Relaxed point defects in OB2Si34C35 (Pmm2)

Each is one defect in a periodic cell, named by the atoms that it adds and removes. Nearby atoms may have rearranged, and its site needn't be the most stable one. Unless it was free, the lattice is the bulk crystal's, which may come from another functional.

O in place of one Si atom (B2C35O2Si33, charge +2), loosely relaxed in r2SCAN:
72
Lattice="0 0 -8.676 0 -9.1537 0 -9.2342 0 0" pbc="T T T"
C -6.157 -6.094 -8.672
C -3.078 -6.099 -8.67
C -0.001 -6.148 -8.67
C -6.155 -3.062 -8.67
C -3.08 -3.057 -8.669
C -0.001 -3.012 -8.669
C -6.344 -0.003 -8.588
Si -7.688 -6.143 -7.595
Si -4.62 -6.135 -7.623
Si -1.545 -6.142 -7.593
Si -7.688 -3.02 -7.594
Si -4.621 -3.025 -7.621
Si -1.545 -3.019 -7.594
B -7.386 -0.001 -7.309
O -4.689 -0.019 -7.324
B -1.822 -0.002 -7.349
C -7.691 -7.756 -6.58
C -1.552 -7.758 -6.587
C -7.688 -1.403 -6.579
C -1.554 -1.402 -6.585
C -4.638 -7.783 -6.521
C -7.696 -4.58 -6.512
C -4.619 -4.58 -6.504
C -1.537 -4.58 -6.512
C -4.639 -1.373 -6.521
Si -0.005 -7.696 -5.469
Si -0.006 -1.463 -5.472
Si -6.192 -7.679 -5.415
Si -3.058 -7.689 -5.431
Si -9.232 -4.58 -5.435
Si -6.159 -4.58 -5.432
Si -3.077 -4.58 -5.438
Si -6.19 -1.485 -5.413
Si -3.06 -1.477 -5.43
C -9.233 -6.141 -4.374
C -6.15 -6.128 -4.359
C -3.088 -6.131 -4.369
C -9.232 -3.017 -4.376
C -6.149 -3.032 -4.358
C -3.091 -3.031 -4.369
C -9.227 -0.003 -4.32
C -6.158 -0.004 -4.3
C -3.075 -0.004 -4.306
Si -7.7 -6.118 -3.269
Si -4.615 -6.127 -3.257
Si -1.536 -6.115 -3.28
Si -7.701 -3.042 -3.269
Si -4.615 -3.037 -3.254
Si -1.536 -3.045 -3.281
Si -1.533 -0.004 -3.255
Si -7.695 -0.005 -3.243
Si -4.615 -0.004 -3.226
C -1.522 -7.642 -2.166
C -7.7 -4.58 -2.186
C -4.618 -4.581 -2.187
C -1.545 -4.58 -2.192
C -1.522 -1.52 -2.168
C -4.609 -7.653 -2.121
C -7.683 -7.649 -2.145
C -7.685 -1.513 -2.146
C -4.609 -1.505 -2.118
Si -9.229 -7.648 -1.108
Si -3.057 -7.609 -1.062
Si -6.157 -4.58 -1.102
Si -3.081 -4.58 -1.099
Si -0.002 -4.582 -1.091
Si -9.23 -1.514 -1.108
Si -3.053 -1.55 -1.061
Si -6.15 -7.612 -1.043
Si -6.153 -1.547 -1.044
O -0.004 -0.004 -0.313
C -2.762 -0.002 -0.009

O in place of one Si atom (B2C35O2Si33, charge -2), loosely relaxed in r2SCAN:
72
Lattice="0 0 -8.676 0 -9.1537 0 -9.2342 0 0" pbc="T T T"
C -2.659 -9.129 -8.665
C -9.231 -6.149 -8.666
C -6.14 -6.113 -8.661
C -3.069 -6.084 -8.672
C -3.086 -3.04 -8.671
C -0.008 -2.994 -8.664
C -6.241 -0.135 -8.476
O -4.921 -0.59 -7.826
Si -7.672 -6.163 -7.591
Si -1.553 -6.153 -7.581
Si -4.603 -6.146 -7.55
Si -4.639 -3.075 -7.614
Si -7.691 -3.013 -7.59
Si -1.562 -2.986 -7.582
B -1.909 -9.122 -7.361
B -7.37 -0.018 -7.303
C -7.679 -7.754 -6.559
C -4.757 -1.506 -6.626
C -7.711 -1.414 -6.551
C -1.58 -1.401 -6.558
C -1.567 -7.72 -6.538
C -7.69 -4.585 -6.513
C -4.613 -4.558 -6.512
C -1.536 -4.569 -6.512
C -4.626 -7.508 -6.412
Si -0.011 -7.683 -5.481
Si -3.123 -7.607 -5.451
Si -0.035 -1.46 -5.476
Si -3.13 -1.423 -5.514
Si -6.107 -7.626 -5.444
Si -9.231 -4.584 -5.438
Si -6.141 -4.584 -5.421
Si -3.089 -4.561 -5.426
Si -6.196 -1.485 -5.424
C -9.214 -6.125 -4.365
C -3.115 -2.992 -4.38
C -0.005 -3.031 -4.388
C -9.231 -9.149 -4.324
C -6.148 -9.141 -4.312
C -3.101 -9.126 -4.333
C -6.167 -6.099 -4.304
C -3.059 -6.077 -4.312
C -6.157 -3.034 -4.345
Si -1.551 -9.138 -3.272
Si -1.52 -6.092 -3.271
Si -7.71 -3.053 -3.28
Si -1.549 -3.017 -3.296
Si -7.681 0 -3.253
Si -4.611 -9.145 -3.221
Si -7.685 -6.12 -3.243
Si -4.604 -6.116 -3.228
Si -4.617 -3.013 -3.238
C -1.504 -7.61 -2.19
C -7.713 -4.58 -2.169
C -4.62 -4.565 -2.166
C -1.533 -4.55 -2.182
C -7.694 -1.545 -2.189
C -1.533 -1.517 -2.193
C -7.641 -7.65 -2.127
C -4.577 -7.651 -2.094
C -4.613 -1.494 -2.101
Si -9.208 -7.663 -1.117
Si -6.164 -4.605 -1.087
Si -3.074 -4.566 -1.08
Si -0.008 -4.568 -1.077
Si -9.23 -1.495 -1.131
Si -6.096 -7.694 -0.962
Si -2.995 -7.658 -1.002
Si -6.192 -1.554 -1.048
Si -3.031 -1.456 -0.997
O -9.06 -0.009 -0.354
C -6.177 -3.094 -0.009

O in place of one Si atom (B2C35O2Si33, charge -4), loosely relaxed in r2SCAN:
72
Lattice="0 0 -8.676 0 -9.1537 0 -9.2342 0 0" pbc="T T T"
C -9.223 -6.17 -8.659
C -3.07 -6.105 -8.675
C -9.223 -2.989 -8.661
C -2.806 -0.004 -8.643
Si -7.663 -6.176 -7.584
Si -4.601 -6.156 -7.55
Si -1.558 -6.174 -7.585
Si -7.663 -2.982 -7.583
Si -1.557 -2.986 -7.586
O -5.768 -0.005 -7.59
Si -4.595 -2.998 -7.545
B -1.975 -0.006 -7.369
B -7.212 -0.001 -7.302
C -1.572 -7.75 -6.552
C -7.653 -7.72 -6.526
C -7.683 -4.58 -6.528
C -4.612 -4.577 -6.548
C -1.535 -4.58 -6.527
C -7.65 -1.439 -6.527
C -1.568 -1.416 -6.549
C -4.585 -7.441 -6.345
C -4.57 -1.712 -6.342
Si -9.231 -7.691 -5.503
Si -9.23 -4.579 -5.46
Si -9.229 -1.472 -5.503
Si -6.097 -7.618 -5.434
Si -3.102 -7.634 -5.428
Si -6.123 -4.579 -5.432
Si -3.09 -4.577 -5.429
Si -6.091 -1.536 -5.437
Si -3.096 -1.525 -5.428
C 0 -6.115 -4.391
C -9.23 -3.045 -4.388
C -6.162 -6.088 -4.309
C -3.036 -6.087 -4.303
C -6.16 -3.07 -4.308
C -3.036 -3.074 -4.3
C -9.233 -0.003 -4.343
C -6.132 -0.001 -4.327
C -3.073 -0.001 -4.312
Si -7.704 -6.09 -3.286
Si -1.517 -6.095 -3.257
Si -7.7 -3.069 -3.286
Si -1.517 -3.063 -3.258
Si -7.678 -0.003 -3.297
Si -1.546 -0.002 -3.263
Si -4.597 -6.114 -3.243
Si -4.594 -3.046 -3.242
Si -4.605 -0.002 -3.24
C -7.711 -7.609 -2.229
C -1.535 -7.613 -2.192
C -7.706 -4.58 -2.155
C -4.601 -4.58 -2.153
C -7.713 -1.551 -2.229
C -1.537 -1.543 -2.193
C -4.605 -7.643 -2.131
C -1.496 -4.578 -2.141
C -4.605 -1.515 -2.132
Si 0 -7.658 -1.153
Si -0.002 -1.501 -1.152
Si -6.201 -7.62 -1.1
Si -6.144 -4.577 -1.069
Si -3.062 -4.578 -1.067
Si -6.203 -1.533 -1.101
Si -3.048 -7.688 -0.999
Si -9.218 -4.579 -1.049
Si -3.046 -1.471 -1
O -9.227 -0.002 -0.457
C -6.519 0 -0.122
C -6.144 -6.11 -0.003
C -3.069 -3.052 0
C -6.143 -3.041 -0.001

O in place of one Si atom (B2C35O2Si33, charge +1, atomic moments summing to 0.5 μB), loosely relaxed in r2SCAN:
72
Lattice="0 0 -8.676 0 -9.1537 0 -9.2342 0 0" pbc="T T T"
C 0.001 -6.152 -8.672
C -6.156 -6.101 -8.675
C -6.155 -3.06 -8.674
C 0 -3.009 -8.672
C -6.398 -0.004 -8.609
Si -1.548 -6.151 -7.594
Si -7.686 -6.148 -7.595
Si -4.615 -6.148 -7.626
Si -7.686 -3.013 -7.595
Si -4.615 -3.013 -7.624
Si -1.548 -3.009 -7.594
B -1.846 -0.002 -7.353
B -7.389 -0.004 -7.323
O -4.72 -0.012 -7.279
C -7.684 -7.754 -6.571
C -1.555 -7.756 -6.575
C -7.682 -1.407 -6.571
C -1.557 -1.403 -6.575
C -4.647 -7.773 -6.499
C -7.692 -4.58 -6.52
C -4.618 -4.58 -6.513
C -1.536 -4.58 -6.52
C -4.648 -1.385 -6.499
Si -0.004 -7.696 -5.473
Si -0.005 -1.464 -5.473
Si -6.191 -7.672 -5.404
Si -3.06 -7.685 -5.428
Si -9.23 -4.581 -5.446
Si -6.156 -4.58 -5.435
Si -3.077 -4.58 -5.441
Si -6.191 -1.491 -5.402
Si -3.061 -1.477 -5.427
C -9.229 -6.133 -4.383
C -6.151 -6.12 -4.352
C -3.089 -6.127 -4.368
C -9.228 -3.027 -4.385
C -6.15 -3.041 -4.352
C -3.089 -3.033 -4.367
C -9.23 -0.003 -4.323
C -6.159 -0.004 -4.295
C -3.078 -0.003 -4.303
Si -7.7 -6.115 -3.271
Si -1.531 -6.116 -3.287
Si -7.7 -3.045 -3.272
Si -1.53 -3.044 -3.287
Si -1.532 -0.003 -3.252
Si -4.614 -6.127 -3.25
Si -4.614 -3.034 -3.249
Si -7.698 -0.004 -3.245
Si -4.614 -0.003 -3.219
C -7.687 -7.64 -2.156
C -1.525 -7.63 -2.179
C -7.699 -4.58 -2.183
C -4.615 -4.581 -2.185
C -1.539 -4.58 -2.196
C -7.688 -1.522 -2.157
C -1.524 -1.531 -2.178
C -4.605 -7.653 -2.115
C -4.606 -1.506 -2.114
Si -9.232 -7.651 -1.118
Si -3.039 -7.636 -1.05
Si -6.153 -4.58 -1.097
Si -3.077 -4.579 -1.097
Si -0.003 -4.581 -1.09
Si -9.231 -1.509 -1.117
Si -6.158 -7.624 -1.044
Si -6.159 -1.537 -1.044
Si -3.039 -1.524 -1.049
O -9.205 -0.003 -0.329
C -3.074 -6.104 -0.002
C -3.075 -3.055 -0.002
C -2.746 -0.002 -0.002

O in place of one Si atom (B2C35O2Si33, charge -1, atomic moments summing to 0.6 μB), loosely relaxed in r2SCAN:
72
Lattice="0 0 -8.676 0 -9.1537 0 -9.2342 0 0" pbc="T T T"
C -2.719 -9.134 -8.654
C -9.227 -6.154 -8.675
C -6.139 -6.119 -8.67
C -0.006 -3.003 -8.672
C -6.253 -0.12 -8.481
Si -7.675 -6.164 -7.597
Si -1.544 -6.153 -7.589
Si -4.595 -6.096 -7.6
Si -4.631 -3.059 -7.629
Si -7.693 -3.017 -7.596
Si -1.56 -2.99 -7.59
O -4.979 -0.34 -7.584
B -1.919 -9.133 -7.362
B -7.392 -0.03 -7.323
C -7.673 -7.761 -6.567
C -1.556 -7.728 -6.551
C -4.754 -1.498 -6.602
C -7.714 -1.424 -6.557
C -1.583 -1.404 -6.564
C -7.69 -4.589 -6.522
C -4.615 -4.552 -6.508
C -1.533 -4.573 -6.519
C -4.608 -7.436 -6.372
Si -0.002 -7.691 -5.483
Si -0.036 -1.468 -5.481
Si -3.125 -1.444 -5.503
Si -6.154 -7.642 -5.423
Si -3.058 -7.62 -5.426
Si -9.228 -4.585 -5.443
Si -6.151 -4.58 -5.426
Si -3.078 -4.56 -5.431
Si -6.206 -1.51 -5.418
C -9.214 -6.132 -4.374
C -3.109 -3.001 -4.379
C -0.003 -3.033 -4.389
C -3.096 -9.137 -4.334
C -6.154 -6.105 -4.321
C -3.063 -6.083 -4.323
C -6.163 -3.046 -4.339
C -9.228 -0.002 -4.329
C -6.144 -0.002 -4.319
Si -1.542 -9.147 -3.269
Si -7.686 -6.126 -3.253
Si -1.515 -6.101 -3.274
Si -7.711 -3.056 -3.275
Si -1.543 -3.023 -3.296
Si -7.683 -0.008 -3.254
Si -4.601 -6.122 -3.23
Si -4.617 -3.021 -3.242
Si -4.608 0.001 -3.222
C -1.508 -7.617 -2.189
C -7.708 -4.589 -2.177
C -4.616 -4.572 -2.174
C -1.531 -4.56 -2.192
C -7.686 -1.542 -2.178
C -1.529 -1.522 -2.189
C -7.646 -7.656 -2.135
C -4.581 -7.655 -2.103
C -4.604 -1.503 -2.106
Si -9.211 -7.669 -1.118
Si -6.16 -4.605 -1.098
Si -3.069 -4.568 -1.094
Si -0.005 -4.574 -1.085
Si -9.227 -1.499 -1.127
Si -6.106 -7.696 -0.983
Si -3.005 -7.664 -1.012
Si -6.175 -1.553 -1.048
Si -3.026 -1.465 -1.007
O -9.086 -0.012 -0.342
C -3.062 -6.086 -0.007
C -6.171 -3.095 -0.013
C -3.081 -3.046 -0.006

O in place of one Si atom (B2C35O2Si33, charge -3, atomic moments summing to 0.6 μB), loosely relaxed in r2SCAN:
72
Lattice="0 0 -8.676 0 -9.1537 0 -9.2342 0 0" pbc="T T T"
C -9.224 -6.168 -8.667
C -9.225 -2.99 -8.667
C -2.809 -0.005 -8.636
Si -7.668 -6.172 -7.587
Si -1.554 -6.17 -7.591
Si -4.601 -6.14 -7.574
Si -7.67 -2.988 -7.586
Si -4.603 -3.019 -7.58
Si -1.554 -2.988 -7.591
O -5.729 -0.012 -7.548
B -1.965 -0.001 -7.374
B -7.199 -0.003 -7.291
C -1.567 -7.745 -6.557
C -1.57 -1.414 -6.556
C -7.652 -7.72 -6.529
C -7.682 -4.581 -6.527
C -4.61 -4.575 -6.527
C -1.533 -4.579 -6.529
C -7.655 -1.441 -6.53
C -4.592 -7.427 -6.347
C -4.595 -1.731 -6.344
Si -9.229 -7.691 -5.502
Si -9.229 -4.581 -5.458
Si -9.232 -1.468 -5.501
Si -6.121 -7.617 -5.424
Si -3.083 -7.635 -5.429
Si -6.133 -4.58 -5.426
Si -3.08 -4.58 -5.428
Si -6.13 -1.537 -5.421
Si -3.078 -1.516 -5.426
C -9.232 -6.117 -4.39
C -9.231 -3.044 -4.392
C -6.158 -6.088 -4.306
C -3.046 -6.09 -4.312
C -6.159 -3.07 -4.309
C -3.049 -3.068 -4.317
C -9.232 -0.002 -4.343
C -6.134 -0.001 -4.328
C -3.077 0.001 -4.319
Si -7.704 -6.095 -3.281
Si -1.52 -6.1 -3.264
Si -7.705 -3.063 -3.284
Si -1.521 -3.057 -3.269
Si -7.682 -0.002 -3.29
Si -1.543 -0.002 -3.265
Si -4.598 -6.113 -3.239
Si -4.599 -3.045 -3.24
Si -4.606 -0.001 -3.235
C -7.703 -7.613 -2.216
C -1.538 -7.617 -2.191
C -7.709 -4.579 -2.16
C -4.603 -4.579 -2.155
C -1.506 -4.577 -2.154
C -7.705 -1.545 -2.219
C -1.538 -1.542 -2.195
C -4.604 -7.642 -2.131
C -4.605 -1.514 -2.133
Si -0.002 -1.496 -1.151
Si 0 -7.662 -1.15
Si -6.191 -7.628 -1.091
Si -9.224 -4.579 -1.056
Si -6.148 -4.579 -1.077
Si -3.063 -4.579 -1.073
Si -6.194 -1.531 -1.095
Si -3.047 -7.688 -1.001
Si -3.046 -1.471 -1.004
O -9.219 -0.003 -0.447
C -6.48 -0.006 -0.091
C -6.146 -6.109 -0.003
C -3.069 -6.104 -0.002
C -3.069 -3.053 -0.003
C -6.149 -3.046 -0.004

O in place of one B atom (BC35O2Si34, charge +1), loosely relaxed in r2SCAN:
72
Lattice="0 0 -8.676 0 -9.1537 0 -9.2342 0 0" pbc="T T T"
C -6.181 -9.151 -8.554
C -3.002 0.001 -8.573
Si -7.686 -6.139 -7.633
Si -4.611 -6.096 -7.592
Si -1.555 -6.144 -7.599
Si -4.611 -3.056 -7.591
Si -7.687 -3.013 -7.632
Si -1.555 -3.009 -7.599
Si -4.58 0.001 -7.539
B -1.885 0.001 -7.371
O -7.363 -9.151 -7.348
C -1.563 -7.757 -6.588
C -1.564 -1.396 -6.588
C -7.62 -7.766 -6.541
C -4.604 -7.619 -6.494
C -7.694 -4.576 -6.516
C -4.619 -4.576 -6.504
C -1.541 -4.576 -6.52
C -4.605 -1.533 -6.494
C -7.621 -1.393 -6.536
Si -0.027 -7.716 -5.488
Si -0.004 -4.578 -5.452
Si -0.027 -1.438 -5.488
Si -6.11 -7.647 -5.399
Si -3.072 -7.641 -5.421
Si -6.151 -4.577 -5.425
Si -3.079 -4.576 -5.428
Si -6.11 -1.507 -5.398
Si -3.073 -1.512 -5.421
C -9.222 -6.14 -4.404
C -9.222 -3.015 -4.405
C -6.16 -6.112 -4.339
C -3.074 -6.11 -4.341
C -6.159 -3.042 -4.338
C -3.075 -3.042 -4.341
C -6.135 0 -4.309
C -3.09 0 -4.322
C -0.005 0 -4.323
Si -7.705 -6.114 -3.274
Si -1.534 -6.115 -3.278
Si -7.705 -3.039 -3.274
Si -1.533 -3.038 -3.279
Si -7.691 0 -3.257
Si -1.555 0.001 -3.254
Si -4.616 -6.117 -3.24
Si -4.616 -3.034 -3.24
Si -4.612 0 -3.217
C -7.707 -7.634 -2.164
C -1.556 -7.626 -2.176
C -7.707 -4.577 -2.189
C -4.615 -4.576 -2.177
C -1.521 -4.576 -2.193
C -7.707 -1.518 -2.163
C -1.554 -1.527 -2.175
C -4.626 -7.654 -2.108
C -4.625 -1.499 -2.108
Si -0.025 -7.661 -1.127
Si -6.2 -7.616 -1.051
Si -6.16 -4.575 -1.106
Si -3.07 -4.576 -1.097
Si 0 -4.576 -1.093
Si -6.199 -1.535 -1.051
Si -0.024 -1.49 -1.126
Si -3.062 -7.641 -1.037
Si -3.062 -1.511 -1.037
O -0.075 -9.152 -0.362
C -0.005 -6.154 -0.001
C -6.153 -6.091 -0.002
C -3.08 -6.095 -0.002
C -6.153 -3.059 -0.002
C -3.08 -3.057 -0.002
C -0.006 -2.998 -0.001

O in place of one B atom (BC35O2Si34, charge -1), loosely relaxed in r2SCAN:
72
Lattice="0 0 -8.676 0 -9.1537 0 -9.2342 0 0" pbc="T T T"
C -3.078 -6.1 -8.674
C -3.079 -3.054 -8.673
C -2.948 -0.002 -8.565
Si -4.63 -9.152 -7.627
Si -7.68 -6.203 -7.608
Si -1.545 -6.156 -7.602
Si -4.622 -6.112 -7.599
Si -7.68 -2.951 -7.605
Si -4.623 -3.04 -7.597
Si -1.545 -2.996 -7.602
B -1.875 -0.001 -7.359
O -7.837 -0.01 -7.068
C -1.565 -7.748 -6.567
C -1.566 -1.405 -6.567
C -4.621 -7.631 -6.507
C -7.693 -4.577 -6.522
C -4.614 -4.576 -6.522
C -1.524 -4.576 -6.539
C -4.622 -1.519 -6.505
C -7.715 -7.787 -6.419
C -7.716 -1.363 -6.416
Si -3.066 -4.576 -5.458
Si -6.132 -7.656 -5.406
Si -0.055 -7.679 -5.419
Si -3.085 -7.641 -5.438
Si -6.15 -4.576 -5.44
Si 0 -4.577 -5.445
Si -6.132 -1.497 -5.405
Si -3.086 -1.511 -5.437
Si -0.057 -1.478 -5.416
C -6.154 -6.102 -4.352
C -3.063 -6.095 -4.369
C -0.009 -6.11 -4.36
C -3.063 -3.057 -4.368
C -0.01 -3.045 -4.359
C -6.152 -3.05 -4.35
C -6.123 0.001 -4.302
C -3.08 0.001 -4.335
C -0.021 0 -4.292
Si -7.694 -6.11 -3.271
Si -4.596 -6.105 -3.268
Si -1.543 -6.1 -3.265
Si -1.543 -3.052 -3.265
Si -7.694 -3.042 -3.271
Si -4.596 -3.047 -3.266
Si -7.68 0 -3.254
Si -4.592 -9.152 -3.224
Si -1.559 0.001 -3.244
C -7.675 -7.624 -2.183
C -4.571 -7.606 -2.177
C -1.542 -7.616 -2.178
C -7.699 -4.577 -2.181
C -4.613 -4.576 -2.179
C -1.534 -4.576 -2.164
C -7.675 -1.528 -2.181
C -4.572 -1.545 -2.174
C -1.542 -1.536 -2.177
Si -9.221 -7.661 -1.148
Si -6.123 -7.664 -1.082
Si -9.224 -4.576 -1.078
Si -6.158 -4.575 -1.087
Si -3.079 -4.577 -1.086
Si -9.221 -1.491 -1.147
Si -6.123 -1.485 -1.08
Si -3.051 -7.646 -1.047
Si -3.051 -1.508 -1.045
O -0.061 -9.152 -0.43
C -5.98 -9.15 -0.121
C -9.228 -6.167 -0.003
C -6.151 -6.113 -0.012
C -9.229 -2.984 -0.001
C -6.151 -3.037 -0.011

C in place of one O atom (B2C36Si34, charge -2), loosely relaxed in r2SCAN:
72
Lattice="0 0 -8.676 0 -9.1537 0 -9.2342 0 0" pbc="T T T"
C -0.004 -6.098 -8.67
C -0.004 -3.053 -8.669
C -6.245 -9.152 -8.605
C -2.994 -9.153 -8.604
C -0.002 -9.152 -8.534
B -7.724 -9.151 -7.584
Si -4.621 -9.153 -7.605
B -1.521 -9.152 -7.583
Si -7.7 -6.141 -7.587
Si -4.621 -6.106 -7.593
Si -1.54 -6.141 -7.586
Si -7.7 -3.01 -7.587
Si -4.621 -3.045 -7.592
Si -1.541 -3.01 -7.585
C -7.699 -7.722 -6.575
C -1.542 -7.72 -6.573
C -7.699 -1.43 -6.574
C -1.543 -1.431 -6.573
C -4.621 -7.628 -6.504
C -7.698 -4.576 -6.506
C -4.62 -4.576 -6.5
C -1.543 -4.576 -6.505
C -4.621 -1.524 -6.504
Si -6.188 -7.651 -5.462
Si -3.054 -7.651 -5.46
Si -0.003 -7.671 -5.492
Si -6.188 -1.501 -5.461
Si -3.054 -1.501 -5.46
Si -0.003 -1.481 -5.493
Si -6.166 -4.576 -5.42
Si -3.076 -4.575 -5.419
Si -0.003 -4.576 -5.425
C -0.004 -6.123 -4.36
C -0.004 -3.029 -4.361
C -6.161 -9.153 -4.333
C -6.169 -6.117 -4.343
C -3.072 -6.117 -4.342
C -6.169 -3.035 -4.342
C -3.072 -3.035 -4.341
C -3.08 0.001 -4.332
C -0.004 0.001 -4.337
Si -7.705 -9.153 -3.25
Si -4.621 -9.153 -3.251
Si -7.711 -6.12 -3.254
Si -4.621 -6.123 -3.257
Si -1.531 -6.12 -3.253
Si -7.711 -3.031 -3.254
Si -4.621 -3.029 -3.256
Si -1.53 -3.031 -3.254
Si -1.536 -9.152 -3.249
C -7.705 -4.576 -2.177
C -4.62 -4.576 -2.181
C -1.536 -4.576 -2.175
C -7.71 -7.635 -2.15
C -4.62 -7.64 -2.143
C -1.531 -7.635 -2.149
C -7.71 -1.517 -2.149
C -4.62 -1.511 -2.143
C -1.531 -1.517 -2.148
Si -6.163 -4.576 -1.089
Si -3.078 -4.576 -1.088
Si -0.003 -4.575 -1.076
Si -6.179 -7.659 -1.049
Si -3.062 -7.659 -1.048
Si -0.003 -7.684 -1.008
Si -6.179 -1.492 -1.049
Si -3.062 -1.493 -1.048
Si -0.003 -1.468 -1.007
C -6.16 -6.098 -0.001
C -3.081 -6.098 0.001
C -6.159 -3.053 -0.001
C -3.081 -3.053 0.001

Si in place of one O atom (B2C35Si35, charge +2), loosely relaxed in r2SCAN:
72
Lattice="0 0 -8.676 0 -9.1537 0 -9.2342 0 0" pbc="T T T"
C -0.003 -3.011 -8.64
C -6.245 -0.026 -8.589
C -3.002 -0.026 -8.594
Si -0.01 -8.767 -8.079
Si -7.692 -6.079 -7.643
Si -4.619 -6.094 -7.608
Si -1.546 -6.079 -7.648
Si -4.62 -3.07 -7.601
Si -7.669 -3.039 -7.594
Si -1.571 -3.041 -7.595
Si -4.624 -0.033 -7.577
B -7.317 -0.13 -7.371
B -1.936 -0.136 -7.369
C -7.778 -7.777 -6.689
C -1.449 -7.783 -6.702
C -4.621 -7.642 -6.537
C -7.692 -4.582 -6.507
C -4.62 -4.583 -6.508
C -1.547 -4.584 -6.508
C -7.655 -1.459 -6.543
C -4.622 -1.546 -6.501
C -1.59 -1.464 -6.544
Si -0.004 -1.492 -5.459
Si -9.233 -7.683 -5.442
Si -6.138 -7.676 -5.446
Si -3.102 -7.679 -5.448
Si -6.155 -4.58 -5.433
Si -3.085 -4.581 -5.435
Si -0.003 -4.574 -5.448
Si -6.14 -1.542 -5.409
Si -3.1 -1.545 -5.41
C -6.174 -6.132 -4.383
C -3.065 -6.135 -4.384
C -0.003 -6.126 -4.391
C -0.004 -3.027 -4.373
C -6.159 -3.054 -4.331
C -3.084 -3.055 -4.33
C -6.165 -0.009 -4.337
C -3.077 -0.011 -4.339
C -0.004 -0.002 -4.331
Si -7.704 -9.137 -3.251
Si -1.536 -9.137 -3.251
Si -7.696 -6.091 -3.294
Si -4.62 -6.148 -3.267
Si -1.542 -6.092 -3.293
Si -7.704 -3.038 -3.277
Si -1.537 -3.037 -3.278
Si -4.621 -3.054 -3.247
Si -4.619 -0.009 -3.237
C -7.686 -7.601 -2.185
C -1.557 -7.601 -2.186
C -7.701 -4.556 -2.2
C -4.62 -4.601 -2.199
C -1.54 -4.556 -2.2
C -4.621 -7.662 -2.132
C -7.705 -1.494 -2.143
C -4.622 -1.523 -2.143
C -1.541 -1.492 -2.144
Si -0.002 -7.397 -1.175
Si -6.158 -4.584 -1.112
Si -3.083 -4.584 -1.113
Si -0.003 -4.495 -1.127
Si -0.005 -1.601 -1.102
Si -6.165 -1.534 -1.053
Si -3.078 -1.534 -1.055
Si -6.178 -7.643 -1.049
Si -3.064 -7.644 -1.05
C -6.155 -6.1 -0.01
C -3.084 -6.101 -0.011
C -0.003 -5.942 -0.021
C -6.153 -3.071 -0.01
C -3.088 -3.071 -0.01

Si in place of one O atom (B2C35Si35, charge +4), loosely relaxed in r2SCAN:
72
Lattice="0 0 -8.676 0 -9.1537 0 -9.2342 0 0" pbc="T T T"
C -6.233 -9.136 -8.578
C -3.005 -9.134 -8.579
C 0 -6.096 -8.647
C 0.001 -2.983 -8.629
Si -9.23 -0.998 -7.747
Si -4.619 -9.129 -7.562
Si -7.658 -6.128 -7.6
Si -4.617 -6.084 -7.591
Si -1.575 -6.127 -7.601
Si -7.612 -3.1 -7.593
Si -4.616 -3.061 -7.586
Si -1.619 -3.098 -7.594
B -7.276 -9.045 -7.378
B -1.965 -9.041 -7.377
C -7.685 -7.727 -6.583
C -1.551 -7.725 -6.585
C -7.732 -1.396 -6.617
C -1.496 -1.397 -6.619
C -4.618 -7.608 -6.499
C -7.693 -4.586 -6.501
C -4.617 -4.571 -6.497
C -1.54 -4.585 -6.501
C -4.617 -1.516 -6.515
Si 0 -7.674 -5.47
Si -6.139 -7.623 -5.419
Si -3.097 -7.621 -5.419
Si -6.145 -4.577 -5.422
Si -3.088 -4.576 -5.422
Si 0 -4.587 -5.437
Si -6.111 -1.489 -5.403
Si -3.119 -1.488 -5.404
Si -9.233 -1.484 -5.328
C -0.001 -6.13 -4.374
C -6.164 -3.026 -4.361
C -3.069 -3.023 -4.359
C 0.001 -3.041 -4.355
C -6.157 -9.139 -4.332
C -3.078 -9.138 -4.333
C -0.001 -9.136 -4.304
C -6.162 -6.102 -4.336
C -3.072 -6.102 -4.335
Si -7.682 -9.135 -3.259
Si -1.553 -9.134 -3.258
Si -7.699 -6.09 -3.283
Si -1.534 -6.089 -3.282
Si -7.676 -3.058 -3.282
Si -1.555 -3.057 -3.28
Si -4.617 -9.141 -3.225
Si -4.617 -6.11 -3.244
Si -4.617 -3.014 -3.246
C -7.697 -4.563 -2.174
C -4.616 -4.56 -2.195
C -1.536 -4.562 -2.172
C -7.664 -1.51 -2.177
C -1.573 -1.506 -2.175
C -7.684 -7.638 -2.145
C -4.617 -7.633 -2.132
C -1.551 -7.637 -2.145
C -4.617 -1.494 -2.124
Si -0.001 -1.664 -1.311
Si 0 -7.412 -1.233
Si -9.232 -4.579 -1.126
Si -6.14 -4.576 -1.1
Si -3.094 -4.574 -1.099
Si -6.15 -7.619 -1.037
Si -3.084 -7.617 -1.037
Si -6.152 -1.504 -1.033
Si -3.083 -1.502 -1.033
C -6.148 -6.083 -0.002
C -3.086 -6.082 -0.001
C -6.14 -3.053 -0.004
C -3.092 -3.051 -0.003
